Relaxed surfaces of CsTe2La7As2Al4Si4 (R-3m)

Miller indices refer to the conventional cell with roughly a = 4.3 Å, c = 103.6 Å. A slab's termination, or an adsorbate's site, needn't be the most stable one. Unless it was free, the lattice is the bulk crystal's, which may come from another functional.

A (0001) slab (8 Al, 4 As, 2 Cs, 14 La, 8 Si and 4 Te atoms), relaxed in r2SCAN+rVV10:
40
Lattice="4.2984 0 0 0 7.4451 0 0 0 50.7651" pbc="T T F"
Cs 0 0.013 8.557
Te 0 4.908 10.937
Te 2.149 1.3 10.98
La 2.149 6.192 12.897
La 0 2.496 12.966
As 2.149 3.731 14.745
As 0 7.438 14.727
La 2.149 1.236 16.496
La 0 4.971 16.504
Si 0 2.485 18.715
Si 2.149 6.208 18.717
Al 0 0.003 18.811
Al 2.149 3.725 18.81
La 2.149 1.245 21.004
La 0 4.967 21.004
Si 0 0 23.211
Al 0 2.484 23.169
Si 2.149 3.723 23.211
Al 2.149 6.206 23.169
La 2.149 1.241 25.383
La 0 4.963 25.383
Si 0 2.481 27.554
Al 2.149 3.721 27.596
Si 2.149 6.204 27.554
Al 0 7.443 27.596
La 2.149 1.237 29.761
La 0 4.96 29.761
Al 0 2.479 31.954
Si 2.149 3.719 32.048
Al 2.149 6.201 31.955
Si 0 7.442 32.051
La 2.149 1.245 34.269
La 0 4.956 34.261
As 0 2.488 36.038
As 2.149 6.196 36.02
La 0 7.431 37.799
La 2.149 3.735 37.868
Te 2.149 1.182 39.785
Te 0 5.019 39.829
Cs 0 2.469 42.208

A (0001) slab with Cs beyond the crystal's formula (4 Al, 2 As, 2 Cs, 7 La, 4 Si and 2 Te atoms), relaxed in r2SCAN+rVV10:
21
Lattice="4.2984 0 0 -2.1492 3.7225 0 0 0 50.7651" pbc="T T F"
Cs 0 0 8.459
Te 2.149 1.241 10.979
La 0 2.482 13.039
As 0 0 14.744
La 2.149 1.241 16.55
Si 0 2.482 18.743
Al 0 0 18.807
La 2.149 1.241 21.006
Si 0 0 23.209
Al 0 2.482 23.17
La 2.149 1.241 25.383
Al 0 0 27.595
Si 0 2.482 27.556
La 2.149 1.241 29.759
Si 0 0 32.022
Al 0 2.482 31.958
La 2.149 1.241 34.215
As 0 2.482 36.021
La 0 0 37.726
Te 2.149 1.241 39.786
Cs 0 2.482 42.307

A (0001) slab with Cs2La2Te4 beyond the crystal's formula (8 Al, 4 As, 4 Cs, 16 La, 8 Si and 8 Te atoms), relaxed in r2SCAN+rVV10:
48
Lattice="4.2984 0 0 0 7.4451 0 0 0 60.2475" pbc="T T F"
La 0 7.28 8.697
Te 2.149 1.519 9.93
Te 0 4.858 10.19
Cs 2.149 6.249 12.921
Cs 0 2.444 12.975
Te 2.149 3.728 15.691
Te 0 7.441 15.719
La 2.149 1.245 17.68
La 0 4.961 17.678
As 0 2.482 19.477
As 2.149 6.204 19.473
La 0 0 21.243
La 2.149 3.724 21.243
Si 2.149 1.242 23.455
Si 0 4.965 23.456
Al 0 2.482 23.552
Al 2.149 6.205 23.551
La 0 0.001 25.744
La 2.149 3.724 25.744
Al 2.149 1.242 27.909
Al 0 4.964 27.909
Si 0 2.481 27.953
Si 2.149 6.204 27.953
La 0 0 30.124
La 2.149 3.723 30.124
Si 2.149 1.242 32.295
Al 0 2.481 32.339
Si 0 4.964 32.295
Al 2.149 6.203 32.339
La 2.149 3.721 34.503
La 0 7.444 34.504
Al 2.149 1.24 36.696
Al 0 4.963 36.695
Si 0 2.48 36.792
Si 2.149 6.203 36.793
La 0 0 39.005
La 2.149 3.721 39.004
As 2.149 1.241 40.774
As 0 4.963 40.77
La 0 2.484 42.57
La 2.149 6.2 42.568
Te 0 0.004 44.529
Te 2.149 3.717 44.556
Cs 2.149 1.196 47.326
Cs 0 5.001 47.273
Te 0 2.587 50.058
Te 2.149 5.927 50.317
La 0 0.165 51.55

A (0001) slab with Al6As2CsLa6Si6Te2 beyond the crystal's formula (10 Al, 4 As, 2 Cs, 13 La, 10 Si and 4 Te atoms), relaxed in r2SCAN+rVV10:
43
Lattice="4.2984 0 0 -2.1492 3.7225 0 0 0 89.5677" pbc="T T F"
Si 0.049 1.037 10.229
Al 0.049 3.524 10.388
Al 2.197 3.555 12.464
Si 0.048 2.313 12.768
La 2.197 1.167 14.803
Al 0.048 2.395 16.929
Si 2.197 3.636 17.105
La 2.197 1.156 19.273
As 0.047 2.398 21.044
La 2.196 3.639 22.848
Te 2.196 1.158 24.816
Cs 0.045 2.403 27.586
Te -2.106 3.647 30.363
La 2.192 1.166 32.329
As 0.043 2.408 34.135
La -2.107 3.649 35.899
Si 2.191 1.168 38.119
Al 0.042 2.409 38.21
La -2.108 3.651 40.405
Al 2.19 1.17 42.571
Si 0.041 2.41 42.612
La 2.19 3.652 44.784
Si 2.189 1.17 46.956
Al 0.04 2.411 46.996
La -2.109 3.653 49.162
Al 2.189 1.171 51.358
Si 0.04 2.412 51.449
La -2.109 3.653 53.669
As 2.189 1.172 55.433
La 0.04 2.413 57.238
Te -2.11 3.654 59.205
Cs 2.189 1.174 61.981
Te 0.039 2.416 64.751
La -2.11 3.657 66.72
As 2.188 1.176 68.523
La 0.04 2.417 70.295
Si -2.109 3.657 72.463
Al 2.19 1.176 72.638
La 0.029 2.423 74.765
Si 2.26 1.135 76.8
Al -2.04 3.618 77.103
Al 1.21 1.741 79.179
Si 3.365 0.497 79.338

A (0001) slab with Al4La3Si4 beyond the crystal's formula (8 Al, 2 As, 1 Cs, 10 La, 8 Si and 2 Te atoms), relaxed in r2SCAN+rVV10:
31
Lattice="4.2984 0 0 -2.1492 3.7225 0 0 0 64.0924" pbc="T T F"
Al 2.149 1.241 8.089
Si 0 0 8.377
La 0 2.482 10.479
Al 0 0 12.633
Si 2.149 1.241 12.644
La 0 2.482 14.852
Si 0 0 17.04
Al 2.149 1.241 17.038
La 0 2.482 19.227
Al 0 0 21.418
Si 2.149 1.241 21.514
La 0 2.482 23.733
As 0 0 25.498
La 2.149 1.241 27.303
Te 0 2.482 29.27
Cs 0 0 32.046
Te 2.149 1.241 34.822
La 0 2.482 36.789
As 0 0 38.594
La 2.149 1.241 40.359
Si 0 2.482 42.579
Al 0 0 42.674
La 2.149 1.241 44.866
Si 0 0 47.052
Al 0 2.482 47.055
La 2.149 1.241 49.24
Si 0 2.482 51.448
Al 0 0 51.459
La 2.149 1.241 53.613
Si 0 0 55.716
Al 0 2.482 56.003
